Relaxed point defects in CuGaTeSe (I212121)

Each is one defect in a periodic cell, named by the atoms that it adds and removes. Nearby atoms may have rearranged, and its site needn't be the most stable one. Unless it was free, the lattice is the bulk crystal's, which may come from another functional.

Pd in place of one Cu atom (Cu11Ga12PdSe12Te12, charge +1, atomic moments summing to 1.6 μB), relaxed in r2SCAN+rVV10:
48
Lattice="-2.8944 -8.724 -5.7419 2.8944 -8.724 5.7419 -11.5778 0 0" pbc="T T T"
Pd -2.91 -7.281 -4.569
Cu -8.67 -7.263 -4.457
Ga -11.52 -10.221 -4.386
Ga -5.78 -10.176 -4.389
Te -7.334 -11.609 -2.859
Te -1.538 -11.609 -2.878
Te -10.033 -8.714 -2.877
Te -7.324 -5.811 -2.88
Te -1.573 -5.809 -2.862
Te -4.233 -8.756 -2.83
Ga -11.572 -13.054 -1.386
Ga -5.799 -13.072 -1.36
Ga -11.581 -7.27 -1.362
Ga -5.788 -7.258 -1.362
Cu -8.697 -10.156 -1.278
Cu -2.888 -10.188 -1.251
Cu -8.681 -4.372 -1.282
Cu -2.924 -4.355 -1.266
Se -7.233 -14.546 -0.003
Se -1.53 -14.421 -0.047
Se -10.13 -11.628 -0.006
Se -4.389 -11.594 0.005
Se -7.239 -8.71 0.002
Se -1.438 -8.719 0.016
Se -10.135 -5.819 -0.001
Se -4.342 -5.827 0.019
Se -7.201 -2.946 -0.011
Se -1.439 -2.919 -0.006
Se -10.031 -0.084 -0.04
Se -4.339 -0.004 0.001
Ga -8.695 -13.09 1.333
Cu -5.821 -10.163 1.305
Cu 0.02 -10.168 1.291
Cu -5.761 -4.36 1.311
Cu 0.02 -4.351 1.286
Ga -2.939 -13.018 1.363
Ga -8.681 -7.258 1.359
Ga -2.887 -7.27 1.372
Te -7.148 -11.665 2.867
Te -1.345 -11.623 2.863
Te -4.434 -8.741 2.875
Te 1.361 -8.711 2.878
Te -7.137 -5.818 2.88
Te -1.352 -5.799 2.875
Ga -8.678 -10.192 4.364
Ga -2.885 -10.185 4.388
Cu -5.773 -7.272 4.451
Cu -0.004 -7.261 4.464

Pd in place of one Cu atom (Cu11Ga12PdSe12Te12, atomic moments summing to 0.8 μB), relaxed in r2SCAN+rVV10:
48
Lattice="-2.8944 -8.724 -5.7419 2.8944 -8.724 5.7419 -11.5778 0 0" pbc="T T T"
Cu -8.679 -7.255 -4.463
Pd -2.79 -7.24 -4.507
Ga -11.542 -10.212 -4.404
Ga -5.768 -10.136 -4.384
Te -7.33 -11.588 -2.869
Te -1.539 -11.616 -2.883
Te -10.057 -8.704 -2.888
Te -4.2 -8.704 -2.872
Te -7.321 -5.801 -2.893
Te -1.542 -5.743 -2.773
Ga -11.609 -13.074 -1.358
Ga -5.81 -13.076 -1.372
Ga -11.577 -7.252 -1.353
Ga -5.781 -7.252 -1.387
Cu -8.714 -10.152 -1.288
Cu -2.9 -10.173 -1.28
Cu -8.689 -4.361 -1.298
Cu -2.939 -4.304 -1.228
Se -10.079 -0.109 -0.063
Se -7.248 -14.543 -0.009
Se -1.528 -14.489 -0.045
Se -10.139 -11.635 -0.006
Se -4.379 -11.602 -0.021
Se -7.237 -8.705 -0.021
Se -1.449 -8.713 0.004
Se -10.114 -5.816 0.008
Se -4.354 -5.821 0.008
Se -7.207 -2.941 -0.015
Se -1.444 -2.879 0.012
Ga -8.705 -13.096 1.347
Ga -2.915 -13.042 1.329
Cu 0.015 -10.158 1.285
Cu -5.803 -10.144 1.276
Cu -5.764 -4.354 1.306
Cu 0.011 -4.349 1.277
Ga -8.666 -7.257 1.359
Ga -2.902 -7.266 1.357
Te -7.139 -11.648 2.829
Te -1.355 -11.618 2.856
Te -4.442 -8.721 2.874
Te 1.362 -8.703 2.867
Te -7.147 -5.796 2.886
Te -1.369 -5.797 2.852
Ga -8.685 -10.206 4.338
Ga -2.894 -10.184 4.375
Cu -0.041 -7.261 4.435
Cu -5.812 -7.269 4.461
Se -1.457 -8.725 5.733

Pd in place of one Cu atom (Cu31Ga32PdSe32Te32, charge -1), relaxed in r2SCAN+rVV10:
128
Lattice="-11.5778 0 11.4838 11.5778 0 11.4838 0 11.632 11.4838" pbc="T T T"
Ga -2.892 1.417 4.366
Ga 2.885 1.495 4.369
Cu -0.02 4.376 4.472
Se 1.455 0.009 5.733
Se -1.461 2.901 5.735
Ga -0.002 1.454 7.084
Te -4.262 2.914 8.611
Te 1.531 2.91 8.607
Te -1.544 5.819 8.609
Ga -5.796 4.358 10.141
Ga -0.003 4.368 10.124
Ga 5.786 4.368 10.123
Cu 8.657 1.438 10.187
Cu -8.665 1.474 10.183
Cu -2.896 1.458 10.191
Cu 2.891 1.455 10.192
Cu -2.892 7.284 10.203
Cu 2.893 7.269 10.183
Ga 0.023 10.181 10.151
Se -4.342 0 11.476
Se -7.24 2.914 11.497
Se -1.449 2.91 11.482
Se 4.337 2.908 11.477
Se -4.339 5.82 11.481
Se 1.447 5.822 11.481
Se -1.45 8.734 11.492
Cu -5.793 1.449 12.778
Cu -0.001 1.456 12.776
Cu 5.79 1.463 12.78
Ga 2.897 4.366 12.842
Cu 0.002 7.282 12.778
Ga -2.895 4.367 12.852
Te -7.168 0.006 14.344
Te 7.161 2.908 14.346
Te 1.361 8.737 14.347
Te -1.362 0.004 14.351
Te 4.431 0.008 14.354
Te -10.235 2.941 14.384
Te -4.436 2.903 14.353
Te 1.356 2.906 14.353
Te -7.13 5.838 14.355
Te -1.355 5.827 14.356
Te 4.433 5.819 14.357
Te -4.451 8.708 14.358
Te -1.342 11.621 14.371
Ga -2.898 1.456 15.876
Ga 2.892 1.454 15.878
Cu -5.791 4.368 15.938
Cu -0.002 4.366 15.94
Cu 5.794 4.355 15.932
Ga -8.681 7.264 15.872
Ga -2.902 7.278 15.874
Ga 2.886 7.28 15.861
Ga 8.68 7.27 15.863
Cu -5.796 10.178 15.94
Cu 0.001 10.182 15.948
Cu 5.774 10.195 15.934
Se 1.441 0 17.228
Se -7.223 2.912 17.231
Se -1.446 2.907 17.228
Se 4.339 2.912 17.228
Se -10.134 5.814 17.224
Se -4.34 5.812 17.226
Se 1.449 5.82 17.222
Se 7.232 5.816 17.223
Se -7.243 8.727 17.227
Se -1.448 8.731 17.219
Se 4.341 8.727 17.223
Se -4.357 11.629 17.229
Cu -8.686 4.358 18.512
Cu -2.892 4.365 18.521
Cu 2.887 4.362 18.523
Cu 8.682 4.362 18.518
Cu -2.895 10.183 18.512
Cu 2.895 10.186 18.515
Ga 5.784 1.445 18.585
Ga -5.786 1.465 18.586
Ga -0.002 1.454 18.606
Ga -5.79 7.27 18.581
Ga -0.008 7.276 18.575
Ga 5.787 7.272 18.588
Te -4.251 2.913 20.093
Te 1.527 2.922 20.107
Te -7.331 5.81 20.083
Te -1.533 5.827 20.08
Te 4.249 5.812 20.097
Te -10.05 8.72 20.084
Te -4.251 8.732 20.083
Te 1.538 8.73 20.089
Te 7.324 8.733 20.098
Te -7.33 11.63 20.09
Te -1.538 11.63 20.089
Te 4.258 11.63 20.095
Ga -0.03 4.362 21.631
Ga -5.793 10.174 21.604
Ga -0.004 10.176 21.607
Ga 5.791 10.185 21.627
Cu -2.899 7.273 21.668
Cu 2.882 7.267 21.682
Se -1.517 2.943 22.913
Se -10.065 11.6 22.915
Se -4.366 5.841 22.955
Se 1.445 5.808 22.972
Se -7.217 8.699 22.953
Se -1.45 8.718 22.964
Se 4.333 8.721 22.964
Se 1.446 11.63 22.966
Se 7.234 11.627 22.984
Pd 0.009 1.467 24.217
Ga -2.905 4.373 24.29
Cu -5.79 7.272 24.27
Cu -0.004 7.261 24.261
Cu 5.789 7.274 24.251
Ga -8.674 10.17 24.291
Ga -2.899 10.175 24.324
Ga 2.892 10.173 24.336
Ga 2.881 4.358 24.368
Ga 8.694 10.185 24.375
Te -1.371 5.813 25.832
Te -4.442 8.73 25.84
Te 1.35 8.715 25.84
Cu -0.005 10.179 27.423
Se -1.454 8.723 28.707
Se -4.342 11.629 28.712
Cu -2.89 10.183 30.008
Cu 2.889 10.177 30.005
Ga 0.006 7.269 30.063
Te -1.532 11.621 31.594
